Relaxed surfaces of V3Cu5Ni10Pb2 (P-4m2)

Miller indices refer to the conventional cell with roughly a = 3.5 Å, c = 21.2 Å. A slab's termination, or an adsorbate's site, needn't be the most stable one. Unless it was free, the lattice is the bulk crystal's, which may come from another functional.

A (001) slab (10 Cu, 20 Ni, 4 Pb and 6 V atoms), relaxed in r2SCAN:
40
Lattice="4.9849 0 0 0 4.9849 0 0 0 33.0985" pbc="T T F"
Pb 1.246 1.246 7.315
Pb 3.739 3.739 7.315
Cu 0 0 9.536
Cu 2.492 0 9.499
Cu 0 2.492 9.499
Cu 2.492 2.492 9.536
Ni 1.246 1.246 11.289
Ni 3.739 1.246 11.32
Ni 1.246 3.739 11.32
Ni 3.739 3.739 11.289
Ni 0 0 12.985
V 2.492 0 13.01
V 0 2.492 13.01
Ni 2.492 2.492 12.985
Ni 1.246 1.246 14.774
Ni 3.739 1.246 14.772
Ni 1.246 3.739 14.772
Ni 3.739 3.739 14.774
V 0 0 16.549
Cu 2.492 0 16.549
Cu 0 2.492 16.549
V 2.492 2.492 16.549
Ni 1.246 1.246 18.326
Ni 3.739 1.246 18.325
Ni 1.246 3.739 18.325
Ni 3.739 3.739 18.326
Ni 0 0 20.113
V 2.492 0 20.089
V 0 2.492 20.089
Ni 2.492 2.492 20.113
Ni 1.246 1.246 21.778
Ni 3.739 1.246 21.809
Ni 1.246 3.739 21.809
Ni 3.739 3.739 21.778
Cu 0 0 23.562
Cu 2.492 0 23.6
Cu 0 2.492 23.6
Cu 2.492 2.492 23.562
Pb 3.739 1.246 25.784
Pb 1.246 3.739 25.784

A (101) slab (30 Cu, 60 Ni, 12 Pb and 18 V atoms, net moment 0.1 μB), relaxed in r2SCAN with the first 52 atoms held:
120
Lattice="7.0497 0 0 3.5248 21.4587 0 0 0 25.5623" pbc="T T F"
V 1.762 2.628 10.752
V 5.287 2.628 10.752
Cu 3.525 13.386 10.757
Cu 7.05 13.386 10.757
Ni 3.525 4.296 11.03
Ni 7.05 4.296 11.03
Ni 5.287 15.136 11.048
Ni 8.812 15.136 11.048
Cu 1.762 6.088 11.328
Cu 5.287 6.088 11.328
Ni 3.525 16.791 11.324
Ni 7.05 16.791 11.324
Ni 5.287 18.553 11.617
Ni 8.812 18.553 11.617
V 3.525 20.301 11.908
V 7.05 20.301 11.908
Pb 3.525 10.868 12.124
Pb 7.05 10.868 12.124
Ni 1.762 0.589 12.199
Ni 5.287 0.589 12.199
Ni 3.525 2.352 12.493
Ni 7.05 2.352 12.493
Cu 5.287 13.055 12.488
Cu 8.812 13.055 12.488
Ni 1.762 4.02 12.771
Ni 5.287 4.02 12.771
Ni 3.525 14.833 12.785
Ni 7.05 14.833 12.785
Cu 3.525 5.757 13.06
Cu 7.05 5.757 13.06
V 5.287 16.515 13.065
V 8.812 16.515 13.065
Pb 1.762 7.985 13.431
Pb 5.287 7.985 13.431
Ni 3.525 18.264 13.356
Ni 7.05 18.264 13.356
Cu 5.287 20.011 13.647
Cu 8.812 20.011 13.647
Ni 3.525 0.301 13.938
Ni 7.05 0.301 13.938
V 1.762 2.049 14.229
V 5.287 2.049 14.229
Cu 3.525 12.807 14.234
Cu 7.05 12.807 14.234
Ni 3.525 3.717 14.507
Ni 7.05 3.717 14.507
Ni 5.287 14.557 14.525
Ni 8.812 14.557 14.525
Cu 1.762 5.509 14.805
Cu 5.287 5.509 14.805
Ni 3.525 16.212 14.801
Ni 7.05 16.212 14.801
Cu 3.525 14.092 7.353
Cu 7.05 14.091 7.353
Ni 5.288 15.743 7.671
Ni 8.812 15.743 7.671
Ni 3.525 17.421 7.921
Ni 7.05 17.424 7.921
Ni 5.283 19.136 8.211
Ni 8.817 19.136 8.211
V 3.525 20.929 8.34
V 7.05 20.89 8.333
Pb 3.525 11.511 8.64
Pb 7.05 11.512 8.64
Ni 1.766 1.176 8.814
Ni 5.283 1.176 8.814
Cu 5.287 13.646 8.994
Cu 8.812 13.646 8.994
Ni 3.525 2.872 9.092
Ni 7.05 2.868 9.094
Ni 3.525 15.428 9.328
Ni 7.05 15.428 9.328
Ni 1.762 4.568 9.4
Ni 5.287 4.568 9.4
V 5.288 17.14 9.541
V 8.812 17.14 9.541
Cu 3.525 6.293 9.63
Cu 7.05 6.294 9.63
Pb 1.763 8.475 9.866
Pb 5.287 8.475 9.866
Ni 3.525 18.898 9.894
Ni 7.05 18.899 9.894
Cu 5.288 20.6 10.156
Cu 8.811 20.6 10.156
Ni 3.525 0.834 10.471
Ni 7.05 0.831 10.47
Ni 5.286 17.987 15.1
Ni 8.813 17.987 15.1
V 3.525 19.699 15.476
V 7.05 19.7 15.476
Pb 3.525 10.443 15.649
Pb 7.05 10.444 15.65
Ni 5.289 21.434 15.673
Ni 8.811 21.434 15.673
Ni 3.525 1.734 15.948
Ni 7.05 1.735 15.941
Cu 5.286 12.597 16.004
Cu 8.813 12.597 16.004
Ni 1.763 3.404 16.227
Ni 5.286 3.404 16.227
Ni 3.525 14.292 16.205
Ni 7.05 14.287 16.203
V 5.292 15.969 16.517
V 8.807 15.969 16.517
Cu 3.525 5.139 16.579
Cu 7.05 5.14 16.578
Ni 3.525 17.672 16.741
Ni 7.05 17.68 16.738
Pb 1.763 7.249 16.989
Pb 5.287 7.249 16.989
Cu 5.287 19.395 17.276
Cu 8.813 19.395 17.276
Ni 3.525 21.19 17.331
Ni 7.05 21.196 17.336
V 1.756 1.421 17.665
V 5.294 1.421 17.665
Ni 3.525 3.058 17.917
Ni 7.05 3.063 17.914
Cu 1.763 4.667 18.301
Cu 5.286 4.667 18.301

A (112) slab (30 Cu, 60 Ni, 12 Pb and 18 V atoms, net moment 0.1 μB), relaxed in r2SCAN with the first 40 atoms held:
120
Lattice="4.9849 0 0 0 21.7462 0 0 0 28.3225" pbc="T T F"
Ni 0 1.178 12.141
V 2.492 1.165 12.138
Cu 0 12.025 12.135
Cu 2.492 12.066 12.145
Ni 1.246 17.451 12.132
Ni 3.739 17.45 12.132
Pb 1.246 7.023 12.237
Pb 3.739 9.581 12.84
Cu 0 4.538 12.932
Cu 2.492 4.579 12.942
V 0 15.439 12.939
Ni 2.492 15.426 12.936
Ni 1.246 20.9 12.945
Ni 3.739 20.899 12.944
Ni 1.246 2.525 13.739
Ni 3.739 2.538 13.742
Ni 1.246 13.507 13.764
Ni 3.739 13.494 13.761
Cu 0 18.89 13.751
V 2.492 18.89 13.751
V 0 0.593 14.564
Ni 2.492 0.607 14.567
Cu 0 11.495 14.571
Cu 2.492 11.454 14.561
Ni 1.246 16.879 14.558
Ni 3.739 16.88 14.558
Pb 3.739 6.451 14.663
Pb 1.246 9.01 15.266
Cu 0 4.008 15.368
Cu 2.492 3.966 15.358
Ni 0 14.855 15.362
V 2.492 14.868 15.365
Ni 1.246 20.328 15.37
Ni 3.739 20.329 15.371
Ni 1.246 1.967 16.168
Ni 3.739 1.954 16.165
Ni 1.246 12.923 16.187
Ni 3.739 12.936 16.19
V 0 18.318 16.178
Cu 2.492 18.318 16.178
Cu 0.024 13.416 7.3
Cu 2.514 13.485 7.309
V 2.48 2.297 7.424
Ni 4.968 2.308 7.401
Ni 1.261 18.56 7.407
Ni 3.72 18.559 7.407
Pb 1.157 8.029 7.497
Pb 3.749 10.993 7.771
Ni 1.224 0.327 8.1
Ni 3.744 0.325 8.1
Cu 2.448 5.614 8.054
Cu 4.966 5.574 8.054
Ni 2.491 16.569 8.075
V 0.003 16.583 8.188
V 2.489 20.076 8.839
Cu 4.981 20.092 8.758
Ni 1.231 3.689 8.918
Ni 3.715 3.702 8.922
Ni 1.24 14.661 8.938
Ni 3.745 14.67 8.947
Pb 3.679 7.562 9.623
V 4.976 1.718 9.67
Cu 2.482 12.589 9.696
Cu 4.972 12.634 9.715
Ni 1.241 18.049 9.732
Ni 3.744 18.047 9.732
Ni 2.486 1.712 9.761
Pb 1.195 10.148 10.172
Cu 2.483 5.117 10.534
Cu 4.964 5.169 10.532
Ni 0.007 16.002 10.54
V 2.494 16.035 10.483
Ni 1.231 21.438 10.519
Ni 3.743 21.441 10.519
Ni 1.234 3.112 11.324
Ni 3.736 3.093 11.323
Ni 1.248 14.065 11.341
Ni 3.74 14.076 11.343
Cu 2.492 19.47 11.32
V 4.984 19.474 11.287
Ni 0.005 0.024 16.976
V 2.494 0.003 17.001
Cu 2.482 10.909 16.99
Cu 4.966 10.87 16.969
Ni 1.244 16.328 16.988
Ni 3.735 16.328 16.988
Pb 1.235 5.857 17.281
Cu 0 3.4 17.804
Cu 2.502 3.436 17.807
Pb 3.683 8.432 17.85
Ni 2.49 14.31 17.773
V 4.979 14.341 17.838
Ni 1.25 19.744 17.758
Ni 3.736 19.746 17.758
Ni 1.242 1.367 18.575
Ni 3.744 1.364 18.564
Ni 1.238 12.377 18.583
Ni 3.727 12.354 18.58
Cu 4.983 17.777 18.599
V 2.491 17.771 18.706
Cu 4.98 10.37 19.427
Ni 1.253 15.757 19.438
Ni 3.721 15.759 19.437
V 0.003 21.121 19.353
Ni 2.493 21.133 19.39
Cu 2.466 10.34 19.487
Pb 3.772 5.151 19.68
Pb 1.157 7.908 20.021
V 2.484 13.762 20.096
Cu 2.499 2.688 20.204
Ni 4.977 13.8 20.192
Ni 1.269 19.188 20.232
Ni 3.71 19.189 20.232
Cu 0.008 2.688 20.251
Ni 1.229 0.669 20.9
Ni 3.777 0.66 20.895
Ni 1.246 11.906 20.909
Ni 3.7 11.918 20.915
V 4.979 17.172 20.991
Cu 2.487 17.188 21.097

A (114) slab (30 Cu, 60 Ni, 12 Pb and 18 V atoms), relaxed in r2SCAN:
120
Lattice="4.9849 0 0 0 23.3976 0 0 0 28.8664" pbc="T T F"
V 0.013 15.22 7.41
Ni 2.507 15.179 7.369
Ni 1.267 13.149 7.608
Ni 3.731 13.142 7.622
Cu 0.005 11.046 7.933
Cu 2.503 11.023 7.873
Pb 1.24 8.563 7.976
Cu 0.004 18.358 8.736
Ni 1.237 20.473 8.747
Ni 3.757 20.475 8.752
V 2.497 18.359 8.883
Ni 1.246 16.239 9.192
Ni 3.754 16.238 9.193
V 2.501 14.084 9.438
Pb 1.182 4.505 9.48
Ni 0.012 14.014 9.523
Cu 2.448 2.044 9.731
Cu 4.973 2.023 9.732
Ni 1.266 11.944 9.834
Ni 3.735 11.951 9.82
Pb 3.744 7.266 10.032
Cu 0.003 9.784 10.112
Cu 2.504 9.808 10.098
Ni 1.225 23.375 10.171
Ni 3.715 23.393 10.181
V 0.001 21.404 10.591
Ni 2.491 21.404 10.556
Ni 1.245 19.259 10.84
Ni 3.743 19.259 10.838
V 0.007 17.174 11.062
Cu 2.499 17.151 11.121
Ni 1.26 15.027 11.419
Ni 3.745 15.027 11.417
Pb 3.702 3.64 11.614
V 0.012 12.878 11.697
Ni 2.507 12.858 11.697
Cu 2.487 1.068 12.048
Cu 4.964 1.076 12.03
Ni 1.266 10.785 12.035
Ni 3.746 10.778 12.023
Cu 0.005 8.619 12.311
Cu 2.513 8.579 12.265
Pb 1.244 6.044 12.423
Ni 3.731 22.341 12.438
Ni 1.243 22.361 12.45
V 2.493 20.292 12.737
Ni 0 20.282 12.769
Ni 1.253 18.137 13.039
Ni 3.744 18.136 13.04
Cu 0.009 16.012 13.314
V 2.501 16.004 13.329
Ni 1.255 13.875 13.624
Ni 3.747 13.876 13.625
Ni 0.005 11.714 13.903
V 2.5 11.728 13.906
Pb 1.178 2.544 14.078
Ni 1.25 9.631 14.213
Ni 3.742 9.646 14.223
Cu 2.483 0.028 14.344
Cu 4.978 23.378 14.345
Cu 4.976 7.441 14.523
Cu 2.485 7.488 14.522
Ni 1.25 21.22 14.644
Ni 3.742 21.235 14.654
Pb 3.67 4.924 14.79
V 0.008 19.139 14.961
Ni 2.498 19.153 14.964
Ni 1.254 16.99 15.242
Ni 3.747 16.991 15.242
V 0.009 14.862 15.538
Cu 2.501 14.854 15.553
Ni 1.252 12.73 15.827
Ni 3.746 12.729 15.827
V 0 10.574 16.13
Ni 2.493 10.585 16.098
Pb 3.737 1.425 16.445
Ni 1.239 8.525 16.429
Ni 3.735 8.505 16.417
Cu 2.497 22.247 16.556
Cu 0.02 22.287 16.602
Cu 2.471 6.393 16.837
Cu 4.979 6.401 16.82
Ni 1.253 20.089 16.844
Ni 3.759 20.081 16.832
Ni 0.014 18.008 17.17
V 2.504 17.988 17.17
Pb 1.21 3.829 17.254
Ni 1.253 15.839 17.45
Ni 3.752 15.839 17.448
Cu 0.006 13.715 17.746
V 2.499 13.693 17.805
Ni 1.25 11.607 18.029
Ni 3.738 11.608 18.028
V 2.494 9.463 18.276
Ni 4.984 9.462 18.312
Ni 1.223 7.473 18.686
Ni 3.717 7.492 18.696
Pb 1.251 0.203 18.835
Cu 0.011 21.058 18.769
Cu 2.495 21.082 18.755
Ni 1.242 18.915 19.047
Ni 3.759 18.922 19.033
Cu 2.481 5.446 19.136
Cu 4.941 5.425 19.137
Ni 2.504 16.852 19.344
Pb 3.674 2.964 19.387
V 0.009 16.782 19.429
Ni 1.261 14.628 19.674
Ni 3.739 14.627 19.674
V 0.004 12.508 19.984
Ni 1.265 10.392 20.115
Ni 3.729 10.394 20.12
Cu 2.496 12.508 20.131
Cu 2.497 19.82 20.934
Pb 3.732 22.303 20.891
Cu 0.01 19.843 20.994
Ni 1.239 17.724 21.245
Ni 3.759 17.717 21.258
V 2.506 15.646 21.457
Ni 0.015 15.687 21.497

A (100) slab (30 Cu, 60 Ni, 12 Pb and 18 V atoms, net moment 4.7 μB), relaxed in r2SCAN with the first 40 atoms held:
120
Lattice="7.0497 0 0 0 21.1672 0 0 0 23.3721" pbc="T T F"
Cu 1.762 0 10.805
Cu 5.287 0 10.805
Ni 0 1.772 10.805
Ni 3.525 1.772 10.805
V 1.762 3.545 10.805
V 5.287 3.545 10.805
Ni 0 5.236 10.805
Ni 3.525 5.236 10.805
Cu 1.762 7.052 10.805
Cu 5.287 7.052 10.805
Pb 0 11.898 10.805
Pb 3.525 11.898 10.805
Cu 1.762 14.115 10.805
Cu 5.287 14.115 10.805
Ni 0 15.918 10.805
Ni 3.525 15.918 10.805
V 1.762 17.623 10.805
V 5.287 17.623 10.805
Ni 0 19.396 10.805
Ni 3.525 19.396 10.805
V 0 0 12.567
V 3.525 0 12.567
Ni 1.762 1.771 12.567
Ni 5.287 1.771 12.567
Ni 0 3.558 12.567
Ni 3.525 3.558 12.567
Ni 1.762 5.249 12.567
Ni 5.287 5.249 12.567
Cu 0 7.01 12.567
Cu 3.525 7.01 12.567
Pb 1.762 9.269 12.567
Pb 5.287 9.269 12.567
Cu 0 14.157 12.567
Cu 3.525 14.157 12.567
Ni 1.762 15.931 12.567
Ni 5.287 15.931 12.567
Ni 0 17.609 12.567
Ni 3.525 17.609 12.567
Ni 1.762 19.395 12.567
Ni 5.287 19.395 12.567
Cu 1.772 21.165 7.119
Cu 5.277 21.165 7.119
Cu 1.765 6.809 7.223
Cu 5.285 6.809 7.223
V 1.752 3.498 7.318
V 5.298 3.498 7.318
Ni 0 5.163 7.343
Ni 3.525 5.154 7.337
Pb 0 12.062 7.295
Pb 3.525 12.06 7.295
Cu 1.764 14.236 7.294
Cu 5.286 14.236 7.294
V 1.753 17.655 7.309
V 5.297 17.655 7.309
Ni 0 1.768 7.362
Ni 3.525 1.79 7.353
Ni 0 15.937 7.37
Ni 3.525 15.943 7.366
Ni 0 19.394 7.367
Ni 3.525 19.374 7.357
V 3.525 -0.001 8.946
Pb 1.763 9.188 8.887
Pb 5.287 9.188 8.887
V 0 -0.001 8.952
Ni 1.764 1.743 9.04
Ni 5.286 1.743 9.04
Cu 0 7.003 8.999
Cu 3.525 7 8.997
Ni 3.525 17.631 9.043
Ni 1.764 19.418 9.036
Ni 5.285 19.418 9.036
Ni 0 3.517 9.064
Ni 3.525 3.518 9.055
Ni 1.763 5.213 9.056
Ni 5.287 5.213 9.056
Cu 0 14.152 9.068
Cu 3.525 14.153 9.067
Ni 1.763 15.949 9.051
Ni 5.287 15.949 9.051
Ni 0 17.633 9.052
Cu 1.763 0.004 14.346
Cu 5.287 0.004 14.346
Ni 0 1.724 14.328
Ni 3.525 1.724 14.327
Ni 0 5.232 14.33
Ni 3.525 5.233 14.329
Cu 1.762 7.043 14.306
Cu 5.288 7.043 14.306
Cu 1.762 14.108 14.347
Cu 5.287 14.108 14.347
Ni 0 15.928 14.311
Ni 3.525 15.929 14.311
Ni 3.525 19.449 14.321
Ni 0 19.451 14.321
V 1.763 3.522 14.392
V 5.286 3.522 14.392
V 1.763 17.649 14.38
V 5.287 17.649 14.38
Pb 0 11.909 14.488
Pb 3.525 11.908 14.49
Ni 1.762 1.766 16.029
Ni 5.288 1.766 16.029
Ni 0 3.509 16.033
Ni 3.525 3.509 16.033
Ni 1.763 5.246 15.987
Ni 5.287 5.246 15.987
Cu 0 6.97 16.02
Cu 3.525 6.972 16.019
Cu 0 14.291 16.044
Cu 3.525 14.29 16.044
Ni 1.763 15.968 15.996
Ni 5.287 15.968 15.996
Ni 0 17.67 16.025
Ni 3.525 17.67 16.026
Ni 1.762 19.403 16.022
Ni 5.287 19.403 16.022
Pb 1.762 9.136 16.096
Pb 5.288 9.136 16.096
V 0 21.159 16.19
V 3.525 21.162 16.195

A (112) slab (30 Cu, 60 Ni, 12 Pb and 18 V atoms), relaxed in r2SCAN:
120
Lattice="4.9849 0 0 0 21.7462 0 0 0 28.5139" pbc="T T F"
Cu 2.464 5.519 7.429
Cu 4.967 5.48 7.43
Pb 3.771 10.759 7.526
V 0.007 16.742 7.489
Ni 2.502 16.695 7.455
Ni 1.232 0.436 7.572
Ni 3.754 0.442 7.576
Cu 0 20.12 8.045
Ni 1.267 14.777 8.162
Ni 3.738 14.765 8.163
V 2.493 20.156 8.193
Ni 1.249 3.61 8.302
Ni 3.728 3.597 8.289
Pb 3.698 7.53 8.879
Cu 2.499 12.748 8.893
Cu 0.004 12.768 8.933
Ni 1.243 18.16 8.976
Ni 3.75 18.16 8.978
V 0 1.787 9.143
Ni 2.485 1.765 9.114
Pb 1.271 10.248 9.572
V 2.498 16.106 9.716
Cu 4.983 5.116 9.845
Ni 0.009 16.069 9.817
Cu 2.495 5.118 9.866
Ni 1.241 21.49 9.883
Ni 3.743 21.491 9.882
Ni 1.263 14.113 10.581
Ni 3.748 14.13 10.584
V 0.001 19.509 10.577
Cu 2.494 19.503 10.643
Ni 1.248 3.137 10.736
Ni 3.732 3.13 10.725
Cu 0.018 12.055 11.345
Cu 2.503 12.093 11.349
Pb 1.198 7.083 11.401
Ni 1.253 17.504 11.422
Ni 3.74 17.502 11.42
V 2.487 1.187 11.486
Ni 4.98 1.195 11.522
Pb 3.75 9.585 12.033
V 0.001 15.473 12.193
Ni 2.496 15.461 12.19
Cu 2.473 4.626 12.319
Cu 4.979 4.584 12.323
Ni 1.247 20.914 12.281
Ni 3.739 20.913 12.281
Ni 1.251 13.518 12.987
Ni 3.743 13.497 12.98
Cu 0.003 18.907 13.036
Ni 1.244 2.545 13.124
Ni 3.731 2.563 13.124
V 2.496 18.904 13.053
Cu 2.49 11.438 13.762
Cu 4.983 11.479 13.775
Ni 1.25 16.897 13.832
Ni 3.741 16.899 13.832
V 0 0.603 13.927
Ni 2.492 0.609 13.918
Pb 3.694 6.482 14.003
Pb 1.201 8.981 14.514
V 2.492 14.861 14.59
Ni 4.984 14.855 14.599
Cu 2.49 3.985 14.743
Ni 1.249 20.311 14.685
Ni 3.743 20.313 14.684
Cu 4.983 4.026 14.755
Ni 1.239 12.9 15.393
Ni 3.737 12.919 15.393
Ni 3.743 1.945 15.53
Ni 1.251 1.966 15.537
V 0.003 18.306 15.463
Cu 2.495 18.303 15.481
Cu 4.965 10.837 16.198
Cu 2.486 10.88 16.194
Ni 1.247 16.297 16.235
Ni 3.739 16.296 16.236
Ni 0.003 0.003 16.327
V 2.494 21.736 16.324
Pb 1.258 5.879 16.485
Ni 2.488 14.269 16.995
V 4.98 14.277 17.031
Pb 3.691 8.381 17.116
Ni 1.247 19.708 17.096
Ni 3.746 19.706 17.095
Cu 0.011 3.37 17.168
Cu 2.511 3.408 17.172
Ni 1.24 12.334 17.792
Ni 3.741 12.327 17.781
Ni 1.255 1.334 17.932
Ni 3.756 1.351 17.935
Cu 0.002 17.707 17.873
V 2.494 17.7 17.94
Ni 1.251 15.719 18.635
Ni 3.734 15.72 18.634
Cu 0.003 10.346 18.651
Cu 2.49 10.348 18.672
Ni 2.502 21.141 18.7
V 0.006 21.104 18.801
Pb 3.764 5.215 18.945
V 2.492 13.677 19.374
Ni 4.977 13.699 19.403
Ni 3.735 19.05 19.541
Ni 1.258 19.05 19.539
Cu 0.006 2.715 19.624
Cu 2.496 2.695 19.583
Pb 1.205 7.935 19.638
Ni 1.235 11.867 20.228
Ni 3.741 11.854 20.216
V 0 17.054 20.324
Ni 1.245 0.698 20.354
Ni 3.759 0.686 20.355
Cu 2.493 17.09 20.472
Ni 1.262 15.022 20.941
Ni 3.725 15.029 20.945
Pb 1.278 4.705 20.989
V 2.499 20.467 21.028
Cu 4.956 9.946 21.088
Cu 2.475 9.985 21.087
Ni 0.01 20.514 21.061

A (110) slab (30 Cu, 60 Ni, 12 Pb and 18 V atoms, net moment 2 μB), relaxed in r2SCAN with the first 40 atoms held:
120
Lattice="4.9849 0 0 0 21.1672 0 0 0 28.2684" pbc="T T F"
Ni 1.246 1.772 12.265
Ni 3.739 1.771 12.265
Ni 1.246 5.236 12.265
Ni 3.739 5.249 12.265
Pb 3.739 9.269 12.265
Pb 1.246 11.898 12.265
Ni 1.246 15.918 12.265
Ni 3.739 15.931 12.265
Ni 1.246 19.396 12.265
Ni 3.739 19.395 12.265
Cu 0 0 13.511
V 2.492 0 13.511
V 0 3.545 13.511
Ni 2.492 3.558 13.511
Cu 2.492 7.01 13.511
Cu 0 7.052 13.511
Cu 0 14.115 13.511
Cu 2.492 14.157 13.511
V 0 17.623 13.511
Ni 2.492 17.609 13.511
Ni 1.246 1.771 14.757
Ni 3.739 1.772 14.757
Ni 1.246 5.249 14.757
Ni 3.739 5.236 14.757
Pb 1.246 9.269 14.757
Pb 3.739 11.898 14.757
Ni 1.246 15.931 14.757
Ni 3.739 15.918 14.757
Ni 1.246 19.395 14.757
Ni 3.739 19.396 14.757
V 0 0 16.004
Cu 2.492 0 16.004
V 2.492 3.545 16.004
Ni 0 3.558 16.004
Cu 0 7.01 16.004
Cu 2.492 7.052 16.004
Cu 2.492 14.115 16.004
Cu 0 14.157 16.004
Ni 0 17.609 16.004
V 2.492 17.623 16.004
Ni 1.25 1.845 7.379
Ni 3.74 1.849 7.38
Ni 1.209 5.11 7.385
Ni 3.753 5.119 7.39
Pb 3.649 9.259 7.401
Pb 1.336 11.908 7.401
Ni 1.232 16.049 7.39
Ni 3.776 16.057 7.385
Ni 1.245 19.319 7.38
Ni 3.735 19.322 7.379
Cu 0 0 8.336
V 2.492 0 8.449
Cu 4.964 6.984 8.424
Cu 0.021 14.183 8.424
Cu 2.492 6.97 8.491
Cu 2.492 14.197 8.491
Ni 2.489 3.507 8.562
V 4.982 3.527 8.609
V 0.003 17.64 8.609
Ni 2.496 17.661 8.562
Pb 1.208 9.227 9.636
Pb 3.777 11.94 9.636
Ni 1.239 1.726 9.798
Ni 3.742 1.728 9.797
Ni 3.732 5.245 9.796
Ni 1.244 5.263 9.793
Ni 1.253 15.923 9.796
Ni 3.741 15.904 9.793
Ni 1.243 19.439 9.797
Ni 3.746 19.441 9.798
V 0 0 10.986
Cu 2.492 0 11.02
V 2.489 3.528 11.001
Ni 4.983 3.546 11.037
Cu 4.98 7.022 11.012
Cu 2.482 7.064 11.023
Cu 0.005 14.145 11.012
Cu 2.503 14.103 11.023
Ni 0.002 17.621 11.037
V 2.496 17.639 11.001
Ni 3.742 1.75 17.239
Ni 1.245 1.753 17.241
Ni 1.247 5.237 17.235
Ni 3.746 5.255 17.237
Ni 1.239 15.913 17.237
Ni 3.738 15.93 17.235
Ni 1.243 19.418 17.239
Ni 3.74 19.414 17.241
Pb 3.741 9.291 17.486
Pb 1.244 11.876 17.486
Ni 2.502 3.53 18.438
Ni 2.483 17.637 18.438
Cu 0 0 18.493
V 0.005 3.494 18.523
Cu 0 7.046 18.517
Cu 2.488 7.012 18.491
Cu 0 14.122 18.517
Cu 2.497 14.155 18.491
V 4.98 17.673 18.523
V 2.492 0 18.563
Ni 1.267 5.206 19.697
Ni 3.728 5.214 19.712
Ni 1.257 15.953 19.712
Ni 3.718 15.961 19.697
Ni 1.258 1.758 19.777
Ni 3.734 1.757 19.777
Ni 1.251 19.41 19.777
Ni 3.727 19.409 19.777
Pb 1.281 9.046 20.032
Pb 3.703 12.121 20.032
V 2.5 3.506 20.88
Ni 0.006 3.551 20.889
Ni 4.979 17.617 20.889
V 2.484 17.661 20.88
V 0 0 20.992
Cu 0.027 6.731 21.029
Cu 2.522 6.804 21.021
Cu 2.462 14.364 21.021
Cu 4.958 14.436 21.029
Cu 2.492 0 21.055
